Relaxed structures from a DFT study of an adlayer of atomic Ni on Ni-terminated δ-Ni2Si(100) (axes b < a < c)

They can include metastable forms and reference structures, such as a clean host or a free molecule. Learned potentials proposed many of the starting structures, and made any amorphous part.

A slab (Ni72Si24, net moment 10.3 μB), relaxed in rev-vdW-DF2 with the first 32 atoms held:
96
Lattice="10.2355 0 0 -0.551 10.2207 0 0 0 22.5" pbc="T T F"
Ni 0.311 1.679 6
Ni 7.85 4.234 6
Ni 5.154 6.789 6
Ni 2.457 9.344 6
Ni 4.737 0.949 6.646
Ni 2.041 3.504 6.646
Ni 9.58 6.059 6.646
Ni 6.883 8.614 6.646
Si 9.008 0.055 6.872
Si 6.311 2.61 6.872
Si 3.615 5.165 6.872
Si 0.918 7.72 6.872
Si 2.542 1.332 7.232
Si -0.155 3.887 7.232
Si 7.384 6.443 7.232
Si 4.687 8.998 7.232
Ni 8.507 2.226 7.459
Ni 5.81 4.782 7.459
Ni 3.114 7.337 7.459
Ni 0.417 9.892 7.459
Ni 6.777 0.401 8.104
Ni 4.081 2.956 8.104
Ni 1.384 5.511 8.104
Ni 8.923 8.067 8.104
Ni 0.762 2.154 8.508
Ni 8.3 4.709 8.508
Ni 5.604 7.264 8.508
Ni 2.907 9.819 8.508
Ni 9.268 0.329 9.154
Ni 6.571 2.884 9.154
Ni 3.874 5.439 9.154
Ni 1.178 7.994 9.154
Si 4.992 1.222 9.398
Si 2.296 3.76 9.392
Si 9.822 6.328 9.392
Si 7.142 8.884 9.398
Si 6.041 5.069 9.738
Si 3.369 7.606 9.704
Si 0.691 10.138 9.738
Si 8.773 2.507 9.757
Ni 0.098 4.154 9.966
Ni 4.956 9.281 10.018
Ni 2.798 1.571 10.058
Ni 7.609 6.711 10.057
Ni 7.241 0.891 10.589
Ni 4.515 3.407 10.566
Ni 1.847 6 10.586
Ni 9.349 8.524 10.567
Ni 0.377 1.707 10.915
Ni 7.875 4.301 10.915
Ni 5.103 6.902 10.976
Ni 2.573 9.3 10.976
Ni 1.973 3.477 11.625
Ni 9.557 5.99 11.625
Ni 4.753 0.956 11.68
Ni 6.89 8.63 11.68
Si 6.378 2.653 12.05
Si 9.047 0.124 12.05
Ni 5.825 4.879 12.109
Si 3.57 5.151 12.082
Si 0.906 7.675 12.083
Ni 0.514 9.912 12.109
Ni 8.656 2.384 12.187
Si 2.629 1.434 12.529
Si 7.481 6.535 12.529
Ni 3.125 7.348 12.532
Si 4.74 9.053 12.451
Ni 1.39 5.518 12.939
Ni 6.916 0.547 13.028
Ni 4.255 3.102 13.017
Ni 9.059 8.248 13.017
Ni 0.461 1.679 13.426
Ni 7.843 4.384 13.426
Si -0.153 3.889 13.463
Ni 5.356 6.922 13.452
Ni 2.579 9.553 13.452
Ni 2.118 3.478 14.084
Ni 9.55 6.135 14.084
Ni 4.708 0.939 14.278
Ni 6.875 8.585 14.278
Ni 9.03 0.054 14.382
Ni 6.309 2.632 14.382
Ni 3.392 5.561 14.364
Ni 1.327 7.519 14.364
Ni 5.624 4.823 14.583
Ni 0.468 9.708 14.583
Ni 8.562 2.284 14.684
Ni 4.533 8.834 14.69
Ni 2.463 1.287 14.868
Ni 7.344 6.362 14.868
Ni 6.807 0.432 15.333
Ni 4.107 3.116 15.343
Ni 1.051 5.159 15.321
Ni 9.081 8.102 15.343
Ni 0.469 2.758 15.587
Ni 8.919 4.449 15.587

A slab (Ni73Si24, net moment 11.6 μB), relaxed in rev-vdW-DF2 with the first 32 atoms held:
97
Lattice="10.2355 0 0 -0.551 10.2207 0 0 0 22.5" pbc="T T F"
Ni 0.311 1.679 6
Ni 7.85 4.234 6
Ni 5.154 6.789 6
Ni 2.457 9.344 6
Ni 4.737 0.949 6.646
Ni 2.041 3.504 6.646
Ni 9.58 6.059 6.646
Ni 6.883 8.614 6.646
Si 9.008 0.055 6.872
Si 6.311 2.61 6.872
Si 3.615 5.165 6.872
Si 0.918 7.72 6.872
Si 2.542 1.332 7.232
Si -0.155 3.887 7.232
Si 7.384 6.443 7.232
Si 4.687 8.998 7.232
Ni 8.507 2.226 7.459
Ni 5.81 4.782 7.459
Ni 3.114 7.337 7.459
Ni 0.417 9.892 7.459
Ni 6.777 0.401 8.104
Ni 4.081 2.956 8.104
Ni 1.384 5.511 8.104
Ni 8.923 8.067 8.104
Ni 0.762 2.154 8.508
Ni 8.3 4.709 8.508
Ni 5.604 7.264 8.508
Ni 2.907 9.819 8.508
Ni 9.268 0.329 9.154
Ni 6.571 2.884 9.154
Ni 3.874 5.439 9.154
Ni 1.178 7.994 9.154
Si 4.986 1.204 9.355
Si 2.287 3.763 9.366
Si 9.821 6.322 9.356
Si 7.128 8.873 9.36
Si 8.76 2.501 9.743
Si 6.065 5.053 9.746
Si 3.371 7.605 9.745
Si 0.677 10.16 9.743
Ni 2.794 1.592 10.006
Ni 0.091 4.154 10.002
Ni 7.627 6.705 10.02
Ni 4.936 9.254 10.02
Ni 7.228 0.866 10.55
Ni 4.523 3.424 10.559
Ni 1.827 5.978 10.559
Ni 9.364 8.542 10.55
Ni 0.335 1.704 10.963
Ni 7.879 4.273 10.981
Ni 5.179 6.816 10.987
Ni 2.494 9.374 10.981
Ni 4.746 0.936 11.636
Ni 2.024 3.487 11.647
Ni 9.566 6.068 11.636
Ni 6.878 8.608 11.642
Si 9.018 0.065 11.905
Si 6.309 2.614 11.874
Si 3.611 5.161 11.886
Si 0.923 7.719 11.875
Ni 8.534 2.271 12.329
Ni 5.835 4.81 12.344
Ni 3.141 7.363 12.345
Ni 0.461 9.924 12.329
Si 2.613 1.369 12.395
Si -0.124 3.959 12.391
Si 7.432 6.505 12.444
Si 4.747 9.048 12.443
Ni 6.896 0.507 12.965
Ni 4.146 3.058 12.988
Ni 1.482 5.581 12.987
Ni 9.023 8.192 12.966
Ni 0.614 1.997 13.409
Ni 8.126 4.54 13.498
Ni 5.428 7.079 13.502
Ni 2.748 9.636 13.498
Ni 6.515 2.817 14.118
Ni 3.793 5.353 14.144
Ni 1.114 7.933 14.118
Ni 9.227 0.286 14.17
Ni 4.942 1.118 14.27
Ni 9.737 6.272 14.27
Ni 7.065 8.807 14.295
Ni 2.204 3.674 14.453
Ni 2.768 1.491 14.722
Ni -0.006 4.122 14.716
Ni 8.698 2.451 14.826
Ni 6.003 4.986 14.8
Ni 7.549 6.635 14.759
Ni 3.308 7.539 14.802
Ni 4.87 9.173 14.759
Ni 0.631 10.094 14.828
Ni 7.087 0.729 15.295
Ni 4.428 3.258 15.308
Ni 1.666 5.873 15.309
Ni 9.232 8.394 15.295
Ni 0.657 2.046 15.737

A slab (Ni73Si24, net moment 11.6 μB), relaxed in rev-vdW-DF2 with the first 32 atoms held:
97
Lattice="10.2355 0 0 -0.551 10.2207 0 0 0 22.5" pbc="T T F"
Ni 0.311 1.679 6
Ni 7.85 4.234 6
Ni 5.154 6.789 6
Ni 2.457 9.344 6
Ni 4.737 0.949 6.646
Ni 2.041 3.504 6.646
Ni 9.58 6.059 6.646
Ni 6.883 8.614 6.646
Si 9.008 0.055 6.872
Si 6.311 2.61 6.872
Si 3.615 5.165 6.872
Si 0.918 7.72 6.872
Si 2.542 1.332 7.232
Si -0.155 3.887 7.232
Si 7.384 6.443 7.232
Si 4.687 8.998 7.232
Ni 8.507 2.226 7.459
Ni 5.81 4.782 7.459
Ni 3.114 7.337 7.459
Ni 0.417 9.892 7.459
Ni 6.777 0.401 8.104
Ni 4.081 2.956 8.104
Ni 1.384 5.511 8.104
Ni 8.923 8.067 8.104
Ni 0.762 2.154 8.508
Ni 8.3 4.709 8.508
Ni 5.604 7.264 8.508
Ni 2.907 9.819 8.508
Ni 9.268 0.329 9.154
Ni 6.571 2.884 9.154
Ni 3.874 5.439 9.154
Ni 1.178 7.994 9.154
Si 4.983 1.208 9.36
Si 2.289 3.759 9.356
Si 9.825 6.318 9.366
Si 7.124 8.876 9.356
Si 8.767 2.494 9.743
Si 6.064 5.056 9.743
Si 3.368 7.608 9.745
Si 0.675 10.16 9.745
Ni 2.791 1.589 10.02
Ni 0.098 4.147 10.006
Ni 7.63 6.709 10.007
Ni 4.931 9.261 10.02
Ni 7.218 0.876 10.549
Ni 4.531 3.422 10.55
Ni 1.827 5.979 10.559
Ni 9.366 8.533 10.559
Ni 0.349 1.709 10.981
Ni 7.874 4.258 10.963
Ni 5.181 6.829 10.981
Ni 2.482 9.371 10.987
Ni 4.731 0.943 11.642
Ni 2.05 3.491 11.636
Ni 9.564 6.043 11.647
Ni 6.869 8.623 11.636
Si 9.012 0.053 11.873
Si 6.322 2.621 11.904
Si 3.613 5.169 11.875
Si 0.914 7.716 11.886
Ni 8.551 2.256 12.327
Ni 5.839 4.828 12.327
Ni 3.138 7.365 12.344
Ni 0.444 9.918 12.344
Si 2.601 1.383 12.444
Si -0.085 3.924 12.396
Si 7.418 6.515 12.398
Si 4.734 9.06 12.443
Ni 6.876 0.526 12.965
Ni 4.201 3.062 12.966
Ni 1.45 5.613 12.988
Ni 9.021 8.139 12.987
Ni 8.151 4.551 13.41
Ni 0.602 1.971 13.498
Ni 5.429 7.095 13.498
Ni 2.731 9.634 13.502
Ni 9.203 0.269 14.117
Ni 3.817 5.372 14.119
Ni 1.095 7.908 14.144
Ni 6.529 2.84 14.17
Ni 4.919 1.14 14.295
Ni 2.245 3.671 14.27
Ni 7.04 8.827 14.27
Ni 9.739 6.229 14.447
Ni 0.073 4.048 14.723
Ni 7.53 6.679 14.724
Ni 2.725 1.506 14.759
Ni 8.72 2.432 14.823
Ni 6.002 5.005 14.825
Ni 3.304 7.542 14.801
Ni 4.852 9.189 14.759
Ni 0.61 10.095 14.8
Ni 7.088 0.729 15.294
Ni 4.391 3.283 15.295
Ni 1.729 5.813 15.308
Ni 9.205 8.429 15.308
Ni 8.2 4.602 15.737

A slab (Ni73Si24, net moment 11.6 μB), relaxed in rev-vdW-DF2 with the first 32 atoms held:
97
Lattice="10.2355 0 0 -0.551 10.2207 0 0 0 22.5" pbc="T T F"
Ni 0.311 1.679 6
Ni 7.85 4.234 6
Ni 5.154 6.789 6
Ni 2.457 9.344 6
Ni 4.737 0.949 6.646
Ni 2.041 3.504 6.646
Ni 9.58 6.059 6.646
Ni 6.883 8.614 6.646
Si 9.008 0.055 6.872
Si 6.311 2.61 6.872
Si 3.615 5.165 6.872
Si 0.918 7.72 6.872
Si 2.542 1.332 7.232
Si -0.155 3.887 7.232
Si 7.384 6.443 7.232
Si 4.687 8.998 7.232
Ni 8.507 2.226 7.459
Ni 5.81 4.782 7.459
Ni 3.114 7.337 7.459
Ni 0.417 9.892 7.459
Ni 6.777 0.401 8.104
Ni 4.081 2.956 8.104
Ni 1.384 5.511 8.104
Ni 8.923 8.067 8.104
Ni 0.762 2.154 8.508
Ni 8.3 4.709 8.508
Ni 5.604 7.264 8.508
Ni 2.907 9.819 8.508
Ni 9.268 0.329 9.154
Ni 6.571 2.884 9.154
Ni 3.874 5.439 9.154
Ni 1.178 7.994 9.154
Si 2.293 3.752 9.363
Si 9.811 6.319 9.37
Si 7.131 8.879 9.363
Si 5.005 1.231 9.45
Si 3.369 7.615 9.726
Si 0.685 10.159 9.745
Si 8.741 2.482 9.755
Si 6.058 5.041 9.761
Ni 2.808 1.588 10.042
Ni 0.089 4.146 10.005
Ni 7.613 6.698 10.047
Ni 4.944 9.284 10.009
Ni 1.807 5.985 10.541
Ni 9.358 8.532 10.537
Ni 7.198 0.893 10.601
Ni 4.567 3.381 10.593
Ni 0.363 1.73 10.939
Ni 7.869 4.239 10.946
Ni 5.165 6.885 10.968
Ni 2.542 9.377 10.961
Ni 2.044 3.489 11.636
Ni 9.534 6.042 11.649
Ni 6.874 8.625 11.634
Ni 4.796 1.017 11.762
Si 3.617 5.168 11.769
Si 9.01 0.05 11.907
Si 0.927 7.716 11.883
Ni 5.84 4.895 12.223
Ni 0.467 9.938 12.23
Ni 8.578 2.244 12.252
Si -0.086 3.921 12.422
Ni 3.121 7.334 12.356
Si 4.724 9.043 12.389
Si 2.604 1.397 12.451
Si 6.378 2.7 12.573
Si 7.447 6.589 12.562
Ni 1.416 5.586 12.966
Ni 9.102 8.198 12.965
Ni 6.906 0.49 13.076
Ni 4.146 3.118 13.067
Ni 0.556 1.896 13.442
Ni 8.106 4.542 13.356
Ni 2.642 9.537 13.406
Ni 5.357 7.073 13.495
Ni 3.649 5.367 14.008
Ni 9.191 0.284 14.181
Ni 1.106 7.825 14.175
Ni 7.071 8.652 14.162
Ni 2.041 3.549 14.284
Ni 9.614 6.186 14.32
Ni 7.951 2.421 14.576
Ni 6.081 4.199 14.562
Ni 4.638 9.745 14.595
Ni 3.171 1.394 14.651
Ni 5.575 1.871 14.685
Ni 9.988 3.88 14.727
Ni 0.688 10.104 14.726
Ni 7.279 6.35 14.92
Ni 3.414 7.615 14.924
Ni 1.613 5.718 15.286
Ni 9.191 8.37 15.287
Ni 7.218 0.292 15.539
Ni 4.027 3.559 15.522
Ni 5.001 5.872 15.793
Ni 5.653 8.073 15.859
